Relaxed surfaces of Hf5BN4 (I4/m)

Miller indices refer to the conventional cell with roughly a = 7.3 Å, c = 4.6 Å. A slab's termination, or an adsorbate's site, needn't be the most stable one. Unless it was free, the lattice is the bulk crystal's, which may come from another functional.

A (001) slab (4 B, 20 Hf and 16 N atoms), relaxed in r2SCAN:
40
Lattice="7.2628 0 0 0 7.2628 0 0 0 21.846" pbc="T T F"
B 3.631 3.631 7.329
N 5.091 0.718 7.523
N 0.718 2.171 7.523
N 6.545 5.091 7.523
N 2.171 6.545 7.523
Hf 0 0 7.602
Hf 2.899 1.435 7.599
Hf 5.827 2.899 7.599
Hf 1.435 4.364 7.599
Hf 4.364 5.827 7.599
N 2.906 1.451 9.688
N 5.812 2.906 9.688
N 1.451 4.357 9.688
N 4.357 5.812 9.688
B 0 0 9.776
Hf 5.091 0.724 9.846
Hf 0.724 2.172 9.846
Hf 3.631 3.631 9.767
Hf 6.539 5.091 9.846
Hf 2.172 6.539 9.846
Hf 2.907 1.46 12
Hf 5.803 2.907 12
Hf 1.46 4.355 12
Hf 4.355 5.803 12
Hf 0 0 12.079
B 3.631 3.631 12.07
N 5.082 0.725 12.158
N 0.725 2.181 12.158
N 6.537 5.082 12.158
N 2.181 6.537 12.158
Hf 5.067 0.732 14.247
Hf 0.732 2.196 14.247
Hf 3.631 3.631 14.244
Hf 6.531 5.067 14.247
Hf 2.196 6.531 14.247
N 2.914 1.46 14.323
N 5.803 2.914 14.323
N 1.46 4.349 14.323
N 4.349 5.803 14.323
B 0 0 14.518

A (001) slab with H added as an adsorbate (4 B, 1 H, 20 Hf and 16 N atoms), relaxed in r2SCAN with the first 20 atoms held:
41
Lattice="7.2628 0 0 0 7.2628 0 0 0 21.846" pbc="T T F"
B 3.631 3.631 6.079
N 5.091 0.718 6.273
Hf 2.899 1.435 6.349
N 0.718 2.171 6.273
Hf 5.827 2.899 6.349
Hf 1.435 4.364 6.349
N 6.545 5.091 6.273
Hf 4.364 5.827 6.349
N 2.171 6.545 6.273
Hf 0 0 6.352
N 2.906 1.451 8.438
N 5.812 2.906 8.438
N 1.451 4.357 8.438
N 4.357 5.812 8.438
B 0 0 8.526
Hf 3.631 3.631 8.517
Hf 5.091 0.724 8.596
Hf 0.724 2.172 8.596
Hf 6.539 5.091 8.596
Hf 2.172 6.539 8.596
Hf 2.915 1.469 10.74
Hf 5.796 2.909 10.737
Hf 1.462 4.349 10.744
Hf 4.354 5.798 10.735
B 3.629 3.635 10.815
Hf 0.004 7.256 10.825
N 5.09 0.721 10.896
N 0.723 2.172 10.897
N 6.537 5.084 10.9
N 2.182 6.545 10.901
Hf 5.037 0.768 12.979
Hf 0.754 2.229 12.983
Hf 3.629 3.634 12.985
Hf 6.5 5.046 12.978
Hf 2.223 6.512 12.982
N 2.916 1.464 13.085
N 5.808 2.934 13.068
N 1.456 4.353 13.081
N 4.331 5.82 13.075
B 7.249 0.025 13.375
H 0.386 6.469 14.251

A (001) slab with H added as an adsorbate (4 B, 1 H, 20 Hf and 16 N atoms), relaxed in r2SCAN with the first 20 atoms held:
41
Lattice="7.2628 0 0 0 7.2628 0 0 0 21.846" pbc="T T F"
B 3.631 3.631 6.079
N 5.091 0.718 6.273
Hf 2.899 1.435 6.349
N 0.718 2.171 6.273
Hf 5.827 2.899 6.349
Hf 1.435 4.364 6.349
N 6.545 5.091 6.273
Hf 4.364 5.827 6.349
N 2.171 6.545 6.273
Hf 0 0 6.352
N 2.906 1.451 8.438
N 5.812 2.906 8.438
N 1.451 4.357 8.438
N 4.357 5.812 8.438
B 0 0 8.526
Hf 3.631 3.631 8.517
Hf 5.091 0.724 8.596
Hf 0.724 2.172 8.596
Hf 6.539 5.091 8.596
Hf 2.172 6.539 8.596
Hf 0 0 10.83
Hf 2.92 1.473 10.761
Hf 5.79 2.919 10.761
B 3.631 3.631 10.827
Hf 1.473 4.343 10.76
Hf 4.343 5.79 10.76
N 5.087 0.733 10.909
N 0.733 2.176 10.909
N 6.53 5.087 10.909
N 2.176 6.53 10.909
Hf 5.065 0.735 13.007
N 2.903 1.429 13.042
Hf 0.735 2.197 13.007
N 5.833 2.903 13.042
N 1.43 4.359 13.042
Hf 6.528 5.065 13.006
N 4.359 5.832 13.043
Hf 2.197 6.528 13.006
Hf 3.631 3.631 13.138
B 0 0 13.252
H 3.632 3.625 15.058

A (001) slab with S added as an adsorbate (4 B, 20 Hf, 16 N and 1 S atoms), relaxed in r2SCAN with the first 20 atoms held:
41
Lattice="7.2628 0 0 0 7.2628 0 0 0 21.846" pbc="T T F"
B 3.631 3.631 6.079
N 5.091 0.718 6.273
Hf 2.899 1.435 6.349
N 0.718 2.171 6.273
Hf 5.827 2.899 6.349
Hf 1.435 4.364 6.349
N 6.545 5.091 6.273
Hf 4.364 5.827 6.349
N 2.171 6.545 6.273
Hf 0 0 6.352
N 2.906 1.451 8.438
N 5.812 2.906 8.438
N 1.451 4.357 8.438
N 4.357 5.812 8.438
B 0 0 8.526
Hf 3.631 3.631 8.517
Hf 5.091 0.724 8.596
Hf 0.724 2.172 8.596
Hf 6.539 5.091 8.596
Hf 2.172 6.539 8.596
Hf 2.908 1.461 10.737
Hf 5.804 2.922 10.735
Hf 1.467 4.357 10.744
Hf 4.349 5.797 10.741
B 3.633 3.63 10.816
N 5.084 0.725 10.904
N 0.724 2.176 10.903
N 6.534 5.074 10.916
N 2.19 6.536 10.919
Hf 0.019 7.221 10.862
Hf 5.012 0.772 12.96
Hf 0.763 2.244 12.963
Hf 3.63 3.634 12.988
N 1.478 4.337 13.027
N 2.889 1.469 13.094
N 5.809 2.925 13.073
Hf 6.514 5.047 13.06
N 4.343 5.823 13.078
Hf 2.21 6.497 13.066
B 7.238 0.034 13.186
S 0.321 6.594 14.916

A (001) slab with S added as an adsorbate (4 B, 20 Hf, 16 N and 1 S atoms), relaxed in r2SCAN with the first 20 atoms held:
41
Lattice="7.2628 0 0 0 7.2628 0 0 0 21.846" pbc="T T F"
B 3.631 3.631 6.079
N 5.091 0.718 6.273
Hf 2.899 1.435 6.349
N 0.718 2.171 6.273
Hf 5.827 2.899 6.349
Hf 1.435 4.364 6.349
N 6.545 5.091 6.273
Hf 4.364 5.827 6.349
N 2.171 6.545 6.273
Hf 0 0 6.352
N 2.906 1.451 8.438
N 5.812 2.906 8.438
N 1.451 4.357 8.438
N 4.357 5.812 8.438
B 0 0 8.526
Hf 3.631 3.631 8.517
Hf 5.091 0.724 8.596
Hf 0.724 2.172 8.596
Hf 6.539 5.091 8.596
Hf 2.172 6.539 8.596
Hf 2.911 1.467 10.739
Hf 5.796 2.911 10.739
Hf 1.467 4.351 10.739
Hf 4.351 5.796 10.739
B 3.631 3.631 10.827
Hf 0 0 10.851
N 5.068 0.726 10.918
N 0.726 2.195 10.918
N 6.536 5.068 10.918
N 2.195 6.536 10.918
B 0 0 13.044
Hf 5.044 0.752 13.01
Hf 0.752 2.219 13.01
Hf 3.631 3.631 12.999
Hf 6.511 5.044 13.01
Hf 2.219 6.511 13.01
N 2.906 1.449 13.085
N 5.814 2.906 13.085
N 1.449 4.357 13.085
N 4.357 5.814 13.085
S 0 0 14.896
